Relaxed structures from a DFT study of NH3 adsorbed on β-Si3N4(0001) with 6.0 OH and 6.0 NH per nm²

They can include metastable forms and reference structures, such as a clean host or a free molecule. Learned potentials proposed many of the starting structures, and made any amorphous part.

A slab (H39N61O9Si45), relaxed in r2SCAN+rVV10 with the first 60 atoms held:
154
Lattice="13.1581 0 0 -6.5791 11.3953 0 0 0 25" pbc="T T F"
H 10.907 0.976 5
H 6.859 1.361 5
H 1.971 1.461 5
H 4.328 4.775 5
H 0.28 5.159 5
H 8.55 5.26 5
H -2.251 8.573 5
H 6.859 8.957 5
H 1.971 9.058 5
H 4.546 1.866 5.36
H -0.657 2.727 5.36
H 9.268 3.005 5.359
H -2.033 5.664 5.36
H 5.922 6.525 5.36
H 2.689 6.803 5.359
H 4.546 9.463 5.36
H -0.657 10.323 5.36
H -3.89 10.602 5.359
N 8.772 0 6.197
Si 10.487 0.212 6.197
Si 7.731 1.379 6.197
Si 1.52 2.207 6.197
N -0.203 2.392 6.197
N 4.609 2.426 6.197
N 8.752 2.779 6.197
N 2.193 3.798 6.197
Si 3.908 4.011 6.197
Si 1.152 5.177 6.197
Si 8.099 6.006 6.197
N -1.97 6.225 6.197
N 6.376 6.191 6.197
N 2.173 6.577 6.197
N -4.386 7.597 6.197
Si -2.672 7.809 6.197
Si 7.731 8.975 6.197
Si 1.52 9.804 6.197
N -0.203 9.989 6.197
N 4.609 10.023 6.197
N -4.406 10.375 6.197
N 4.386 0 7.649
N 10.985 1.02 7.649
N 1.97 1.372 7.649
N 6.782 1.406 7.649
Si 5.059 1.591 7.649
Si -1.152 2.42 7.649
Si 9.251 3.586 7.649
N -2.193 3.799 7.649
N 4.406 4.818 7.649
N 0.203 5.205 7.649
N 8.549 5.171 7.649
Si -1.52 5.389 7.649
Si 5.427 6.218 7.649
Si 2.672 7.384 7.649
N 4.386 7.597 7.649
N -2.173 8.617 7.649
N 1.97 8.969 7.649
N 6.782 9.003 7.649
Si 5.059 9.188 7.649
Si -1.152 10.017 7.649
Si -3.908 11.183 7.649
N 8.771 0.001 9.125
Si 10.493 0.196 9.098
Si 7.739 1.392 9.099
Si 1.505 2.209 9.096
N -0.221 2.393 9.1
N 4.611 2.411 9.101
N 8.768 2.789 9.099
N 2.188 3.797 9.111
Si 3.908 4.001 9.101
Si 1.161 5.19 9.096
Si 8.086 6.009 9.096
N -1.963 6.209 9.099
N 6.36 6.19 9.1
N 2.184 6.591 9.1
N -4.386 7.599 9.121
Si -2.665 7.797 9.099
Si 7.738 8.988 9.101
Si 1.505 9.805 9.099
N -0.221 9.998 9.1
N 4.614 10.003 9.102
N -4.391 10.386 9.098
N 1.942 1.371 10.545
N 0.222 5.23 10.547
N 8.552 5.182 10.539
N 10.993 0.993 10.551
N 6.798 1.442 10.554
Si 5.074 1.595 10.566
Si -1.162 2.401 10.562
Si 9.257 3.609 10.553
N 4.396 4.796 10.552
Si -1.496 5.389 10.561
Si 5.416 6.193 10.567
Si 2.667 7.401 10.566
N -2.158 8.594 10.55
N 1.941 8.973 10.553
N 6.8 9.026 10.553
Si 5.08 9.175 10.566
Si -1.165 10.007 10.562
Si -3.916 11.196 10.563
N 4.385 0.005 10.666
N -2.184 3.798 10.66
N 4.385 7.591 10.659
N 6.441 6.193 11.926
Si 10.471 0.217 12.017
Si 7.736 1.373 12.017
Si 1.535 2.216 12.007
N -0.171 2.41 11.973
N 4.571 2.446 11.99
N 8.78 2.74 11.97
Si 3.895 4.038 12.037
Si 1.156 5.153 12.011
Si 8.122 6.019 12.004
N -2.002 6.245 11.97
N 2.18 6.532 11.975
Si -2.681 7.822 12.019
Si 7.724 8.943 12.027
Si 1.537 9.819 12.018
N -0.166 10.029 11.969
N 4.563 10.037 11.969
N -4.401 10.321 11.966
N 2.188 3.791 12.113
N 8.77 0.009 12.157
N -4.375 7.595 12.155
H 4.048 1.825 12.611
H 9.574 2.609 12.599
H -0.467 3.135 12.627
H -2.47 5.624 12.63
H 2.951 6.438 12.638
H 4.115 9.414 12.64
H -3.631 10.232 12.629
H -0.476 10.739 12.631
H 5.979 6.52 12.767
H 5.949 1.951 13.09
H 8.521 4.2 13.113
H 1.88 0.433 13.229
H 11.847 1.407 13.23
H -0.55 5.752 13.241
H 1.875 8.033 13.232
H -1.299 9 13.238
O 10.932 1.091 13.319
O 2.068 1.384 13.309
O 6.731 1.397 13.308
O 4.309 4.926 13.318
O 0.173 5.109 13.316
O 8.637 5.155 13.301
O -2.215 8.688 13.322
O 6.77 8.939 13.346
O 2.05 8.985 13.323
H 6.04 9.572 13.272
H 5.064 4.631 13.933
H 7.073 4.773 14.847
H 6.569 3.225 14.881
N 6.256 4.186 14.984
H 5.948 4.298 15.943

A slab (H39N61O9Si45), relaxed in r2SCAN+rVV10 with the first 60 atoms held:
154
Lattice="13.1581 0 0 -6.5791 11.3953 0 0 0 25" pbc="T T F"
H 10.907 0.976 5
H 6.859 1.361 5
H 1.971 1.461 5
H 4.328 4.775 5
H 0.28 5.159 5
H 8.55 5.26 5
H -2.251 8.573 5
H 6.859 8.957 5
H 1.971 9.058 5
H 4.546 1.866 5.36
H -0.657 2.727 5.36
H 9.268 3.005 5.359
H -2.033 5.664 5.36
H 5.922 6.525 5.36
H 2.689 6.803 5.359
H 4.546 9.463 5.36
H -0.657 10.323 5.36
H -3.89 10.602 5.359
N 8.772 0 6.197
Si 10.487 0.212 6.197
Si 7.731 1.379 6.197
Si 1.52 2.207 6.197
N -0.203 2.392 6.197
N 4.609 2.426 6.197
N 8.752 2.779 6.197
N 2.193 3.798 6.197
Si 3.908 4.011 6.197
Si 1.152 5.177 6.197
Si 8.099 6.006 6.197
N -1.97 6.225 6.197
N 6.376 6.191 6.197
N 2.173 6.577 6.197
N -4.386 7.597 6.197
Si -2.672 7.809 6.197
Si 7.731 8.975 6.197
Si 1.52 9.804 6.197
N -0.203 9.989 6.197
N 4.609 10.023 6.197
N -4.406 10.375 6.197
N 4.386 0 7.649
N 10.985 1.02 7.649
N 1.97 1.372 7.649
N 6.782 1.406 7.649
Si 5.059 1.591 7.649
Si -1.152 2.42 7.649
Si 9.251 3.586 7.649
N -2.193 3.799 7.649
N 4.406 4.818 7.649
N 0.203 5.205 7.649
N 8.549 5.171 7.649
Si -1.52 5.389 7.649
Si 5.427 6.218 7.649
Si 2.672 7.384 7.649
N 4.386 7.597 7.649
N -2.173 8.617 7.649
N 1.97 8.969 7.649
N 6.782 9.003 7.649
Si 5.059 9.188 7.649
Si -1.152 10.017 7.649
Si -3.908 11.183 7.649
N 8.77 0 9.121
Si 10.49 0.2 9.096
Si 7.738 1.39 9.099
Si 1.504 2.208 9.099
N -0.221 2.4 9.099
N 4.609 2.407 9.1
N 8.762 2.792 9.099
N 2.193 3.797 9.125
Si 3.914 3.998 9.1
Si 1.162 5.191 9.098
Si 8.083 6.008 9.096
N -1.962 6.209 9.099
N 6.358 6.192 9.1
N 2.188 6.591 9.102
N -4.383 7.594 9.111
Si -2.665 7.796 9.096
Si 7.739 8.981 9.101
Si 1.505 9.805 9.101
N -0.22 9.997 9.098
N 4.617 10.01 9.1
N -4.394 10.385 9.101
N 10.973 1.017 10.539
N 6.795 1.431 10.55
N 8.518 5.174 10.547
N -2.158 8.593 10.545
N 1.931 1.369 10.555
Si 5.074 1.584 10.563
Si -1.175 2.414 10.553
Si 9.239 3.607 10.561
N 4.416 4.791 10.553
N 0.222 5.226 10.551
Si -1.499 5.39 10.562
Si 5.415 6.206 10.566
Si 2.672 7.409 10.567
N 1.942 8.973 10.553
N 6.806 9.006 10.552
Si 5.087 9.191 10.567
Si -1.159 10.003 10.563
Si -3.919 11.193 10.566
N -2.198 3.807 10.659
N 4.391 7.599 10.659
N -2.198 11.392 10.666
N 4.575 10.079 11.926
Si 10.464 0.227 12.004
Si 7.725 1.365 12.018
Si 1.521 2.215 12.018
N -0.185 2.436 11.97
N 4.556 2.438 11.969
N 8.751 2.741 11.97
Si 3.886 4.018 12.018
Si 1.155 5.162 12.017
Si 8.117 6.021 12.011
N -2.001 6.244 11.973
N 6.412 6.218 11.975
N 2.184 6.53 11.969
Si -2.686 7.818 12.007
Si 7.714 8.951 12.037
Si 1.551 9.815 12.027
N -0.159 10.021 11.966
N -4.405 10.332 11.991
N -4.377 7.596 12.113
N 8.768 0.011 12.155
N 2.186 3.792 12.157
H 4.096 1.815 12.631
H 9.522 2.646 12.63
H -0.468 3.189 12.599
H -2.482 5.625 12.627
H 2.947 6.454 12.641
H 6.107 6.932 12.638
H -3.606 10.191 12.612
H -0.467 10.732 12.629
H 4.519 9.515 12.766
H 1.91 0.38 13.095
H 11.84 1.482 13.11
H 6.014 1.973 13.24
H 8.452 4.244 13.241
H 5.263 5.203 13.232
H -0.563 5.758 13.231
H -1.316 9.008 13.229
O 10.956 1.105 13.3
O 2.002 1.334 13.31
O 6.742 1.335 13.322
O 4.351 4.88 13.323
O 0.168 5.123 13.319
O 8.647 5.193 13.316
H 1.847 8.043 13.273
O -2.233 8.696 13.309
O 6.737 8.862 13.317
O 2.032 8.991 13.346
H 6.608 9.661 13.934
H 5.478 11.341 14.827
H 0.497 0.25 14.918
N 6.382 10.907 14.991
H 6.398 10.573 15.947

A slab (H39N61O9Si45), relaxed in r2SCAN+rVV10 with the first 60 atoms held:
154
Lattice="13.1581 0 0 -6.5791 11.3953 0 0 0 25" pbc="T T F"
H 10.907 0.976 5
H 6.859 1.361 5
H 1.971 1.461 5
H 4.328 4.775 5
H 0.28 5.159 5
H 8.55 5.26 5
H -2.251 8.573 5
H 6.859 8.957 5
H 1.971 9.058 5
H 4.546 1.866 5.36
H -0.657 2.727 5.36
H 9.268 3.005 5.359
H -2.033 5.664 5.36
H 5.922 6.525 5.36
H 2.689 6.803 5.359
H 4.546 9.463 5.36
H -0.657 10.323 5.36
H -3.89 10.602 5.359
N 8.772 0 6.197
Si 10.487 0.212 6.197
Si 7.731 1.379 6.197
Si 1.52 2.207 6.197
N -0.203 2.392 6.197
N 4.609 2.426 6.197
N 8.752 2.779 6.197
N 2.193 3.798 6.197
Si 3.908 4.011 6.197
Si 1.152 5.177 6.197
Si 8.099 6.006 6.197
N -1.97 6.225 6.197
N 6.376 6.191 6.197
N 2.173 6.577 6.197
N -4.386 7.597 6.197
Si -2.672 7.809 6.197
Si 7.731 8.975 6.197
Si 1.52 9.804 6.197
N -0.203 9.989 6.197
N 4.609 10.023 6.197
N -4.406 10.375 6.197
N 4.386 0 7.649
N 10.985 1.02 7.649
N 1.97 1.372 7.649
N 6.782 1.406 7.649
Si 5.059 1.591 7.649
Si -1.152 2.42 7.649
Si 9.251 3.586 7.649
N -2.193 3.799 7.649
N 4.406 4.818 7.649
N 0.203 5.205 7.649
N 8.549 5.171 7.649
Si -1.52 5.389 7.649
Si 5.427 6.218 7.649
Si 2.672 7.384 7.649
N 4.386 7.597 7.649
N -2.173 8.617 7.649
N 1.97 8.969 7.649
N 6.782 9.003 7.649
Si 5.059 9.188 7.649
Si -1.152 10.017 7.649
Si -3.908 11.183 7.649
Si 10.493 0.199 9.096
Si 7.739 1.384 9.101
Si 1.505 2.208 9.101
N -0.22 2.4 9.098
N 4.617 2.413 9.1
N 8.764 2.788 9.101
N 2.191 3.798 9.121
Si 3.911 3.998 9.096
Si 1.159 5.189 9.099
Si 8.083 6.006 9.099
N -1.97 6.205 9.1
N 6.358 6.199 9.099
N 2.183 6.59 9.099
N -4.386 7.596 9.125
Si -2.665 7.796 9.099
Si 7.742 8.99 9.098
Si 1.504 9.806 9.096
N -0.221 9.991 9.1
N 4.617 10.008 9.1
N -4.391 10.389 9.102
N 2.196 11.392 9.111
N 11 0.996 10.545
N 4.394 4.815 10.539
N 0.216 5.229 10.55
N 1.939 8.973 10.547
N 1.941 1.376 10.553
N 6.806 1.409 10.552
Si 5.087 1.594 10.567
Si -1.159 2.406 10.563
Si 9.239 3.596 10.566
N 8.51 5.167 10.554
Si -1.505 5.383 10.562
Si 5.404 6.212 10.553
Si 2.66 7.405 10.561
N -2.163 8.59 10.553
N 6.801 9.024 10.551
Si 5.08 9.189 10.562
Si -1.164 10.005 10.565
Si -3.907 11.207 10.566
N 4.391 0.002 10.659
N 10.961 3.795 10.666
N 4.381 7.605 10.66
N 4.574 2.482 11.926
Si 10.472 0.221 12.007
Si 7.713 1.354 12.037
Si 1.551 2.218 12.026
N -0.159 2.424 11.966
N 8.754 2.736 11.99
Si 3.884 4.025 12.004
Si 1.145 5.163 12.019
Si 8.1 6.013 12.017
N -2.023 6.237 11.969
N 6.394 6.234 11.97
N 2.172 6.539 11.97
Si -2.693 7.817 12.018
Si 7.734 8.96 12.017
Si 1.538 9.82 12.011
N -0.168 10.017 11.975
N 4.577 10.043 11.973
N -4.395 10.329 11.969
N 8.781 -0.001 12.114
N 2.188 3.809 12.155
N 8.765 7.59 12.157
H 9.554 2.593 12.61
H -0.467 3.135 12.629
H -2.484 5.614 12.631
H 2.943 6.444 12.63
H 6.112 6.988 12.598
H 4.097 9.423 12.626
H -3.632 10.252 12.64
H -0.472 10.731 12.638
H 4.519 1.918 12.766
H 8.493 4.177 13.09
H 5.26 5.28 13.112
H 11.843 1.412 13.228
H -0.566 5.771 13.239
H 1.873 8.043 13.241
H -1.316 9.002 13.232
H 6.016 9.557 13.23
H 1.848 0.445 13.273
O 10.926 1.1 13.309
O 6.737 1.267 13.318
O 2.032 1.394 13.346
O 4.375 4.904 13.3
O 0.162 5.134 13.322
O 8.582 5.131 13.308
O -2.228 8.678 13.323
O 6.747 8.922 13.319
O 2.068 8.991 13.316
H 6.607 2.069 13.931
H 5.478 3.744 14.841
H 7.074 4.069 14.882
N 6.392 3.322 14.982
H 6.441 2.997 15.94
